Relaxed structures: Im-3m K(110) on P4/mmm NbIr(110)

3 cells of K(110) on 4 of NbIr(110), with [1-10] along [001]; the film is strained by +2.8% and +1.4% in the plane and −1.1% along its normal. The learned potential PET-MAD placed the film on the substrate, for up to three pairs of terminations. DFT then relaxed up to 6 Å on each side of the interface, with the rest of the substrate held and the rest of the film rigid, and the same atoms of each slab alone.

The interface (24 Ir, 12 K and 24 Nb atoms), relaxed in r2SCAN+rVV10:
60
Lattice="-7.714 0 0 -3.857 -8.0692 0 0 0 38.4" pbc="T T F"
Nb -7.711 -6.048 7.106
Nb -3.854 -6.048 7.106
Nb -7.711 -2.013 7.106
Nb -3.854 -2.013 7.106
Ir -9.642 -8.067 7.208
Ir -5.785 -8.067 7.208
Ir -5.785 -4.032 7.208
Ir -1.928 -4.032 7.208
Ir -9.645 -6.05 9.135
Ir -5.788 -6.05 9.135
Ir -5.788 -2.016 9.135
Ir -1.931 -2.016 9.135
Nb -7.712 -8.065 9.154
Nb -3.855 -8.065 9.154
Nb -7.712 -4.031 9.154
Nb -3.855 -4.031 9.154
Ir -9.645 -8.068 11.182
Ir -5.788 -8.068 11.182
Nb -7.717 -6.048 11.172
Nb -3.86 -6.048 11.172
Ir -5.788 -4.033 11.182
Ir -1.931 -4.033 11.182
Nb -7.717 -2.014 11.172
Nb -3.86 -2.014 11.172
Nb -7.725 -4.032 13.115
Nb -3.867 -8.006 13.183
Ir -9.632 -6.045 13.191
Ir -5.779 -6.036 13.196
Ir -5.776 -2.025 13.195
Ir -1.922 -2.017 13.194
Nb -3.877 -0.05 13.184
Nb -3.864 -4.04 13.284
Nb -7.741 -6.102 15.121
Nb -7.725 -1.936 15.111
Ir -5.805 -8.028 15.218
Ir -5.839 -4.027 15.179
Ir -5.804 -0.028 15.225
Nb -3.762 -6.005 15.27
Ir -9.548 -4.025 15.292
Nb -3.768 -2.047 15.261
Ir -5.884 -6.008 17.119
Ir -5.872 -2.038 17.126
Nb -3.961 -7.762 17.23
Nb -4.187 -4.02 17.192
Ir -1.594 -1.912 17.246
Nb -3.932 -0.276 17.237
Ir -9.306 -6.164 17.26
Nb -7.8 -4.019 17.307
K -6.645 -6.404 20.212
K -2.533 -3.584 20.213
K -6.562 -1.305 20.205
K -10.489 -6.447 24.057
K -6.625 -3.758 24.188
K -2.778 -1.058 24.163
K -6.668 -6.44 27.769
K -2.811 -3.75 27.769
K -6.668 -1.06 27.769
K -10.524 -6.441 31.47
K -6.667 -3.751 31.47
K -2.81 -1.062 31.47

The slab of P4/mmm NbIr(110) alone (24 Ir and 24 Nb atoms), relaxed in r2SCAN+rVV10:
48
Lattice="-7.714 0 0 -3.857 -8.0692 0 0 0 24" pbc="T T F"
Nb -7.711 -6.048 6.889
Nb -3.854 -6.048 6.889
Nb -7.711 -2.013 6.889
Nb -3.854 -2.013 6.889
Ir -9.642 -8.067 6.991
Ir -5.785 -8.067 6.991
Ir -5.785 -4.032 6.991
Ir -1.928 -4.032 6.991
Nb -7.712 -8.065 8.937
Nb -3.855 -8.065 8.937
Ir -9.645 -6.05 8.918
Ir -5.788 -6.05 8.918
Nb -7.712 -4.031 8.937
Nb -3.855 -4.031 8.937
Ir -5.788 -2.016 8.918
Ir -1.931 -2.016 8.918
Ir -9.645 -8.068 10.966
Ir -5.788 -8.068 10.966
Nb -7.717 -6.048 10.956
Nb -3.86 -6.048 10.956
Ir -5.788 -4.033 10.966
Ir -1.931 -4.033 10.966
Nb -7.717 -2.014 10.956
Nb -3.86 -2.014 10.956
Nb -7.734 -4.016 12.905
Nb -3.872 -8.015 12.98
Ir -9.629 -6.046 12.979
Ir -5.779 -6.036 12.977
Ir -5.778 -2.025 12.978
Ir -1.925 -2.01 12.98
Nb -3.882 -0.05 12.954
Nb -3.866 -4.05 13.05
Nb -7.691 -6.082 14.926
Nb -7.701 -1.953 14.919
Ir -5.794 -8.024 14.996
Ir -9.556 -4.021 15.028
Ir -5.838 -4.032 14.991
Nb -3.79 -2.047 15.033
Ir -5.776 -0.014 14.993
Nb -3.761 -6.017 15.082
Ir -9.297 -6.1 16.915
Ir -5.833 -6.003 16.915
Ir -5.84 -2.043 16.899
Ir -1.726 -1.947 16.92
Nb -4.05 -7.896 17.044
Nb -4.168 -4.008 17.049
Nb -7.794 -3.975 17.127
Nb -3.984 -0.233 17.068

The strained slab of Im-3m K(110) alone (12 K atoms), relaxed in r2SCAN+rVV10:
12
Lattice="-7.714 0 0 -3.857 -8.0692 0 0 0 25.6" pbc="T T F"
K -6.43 -6.425 7.272
K -2.56 -3.723 7.288
K -6.448 -1.037 7.284
K -10.597 -6.415 10.949
K -6.739 -3.721 10.973
K -2.885 -1.028 10.986
K -6.713 -6.415 14.627
K -2.856 -3.726 14.627
K -6.713 -1.036 14.627
K -10.569 -6.417 18.328
K -6.712 -3.727 18.328
K -2.855 -1.037 18.328
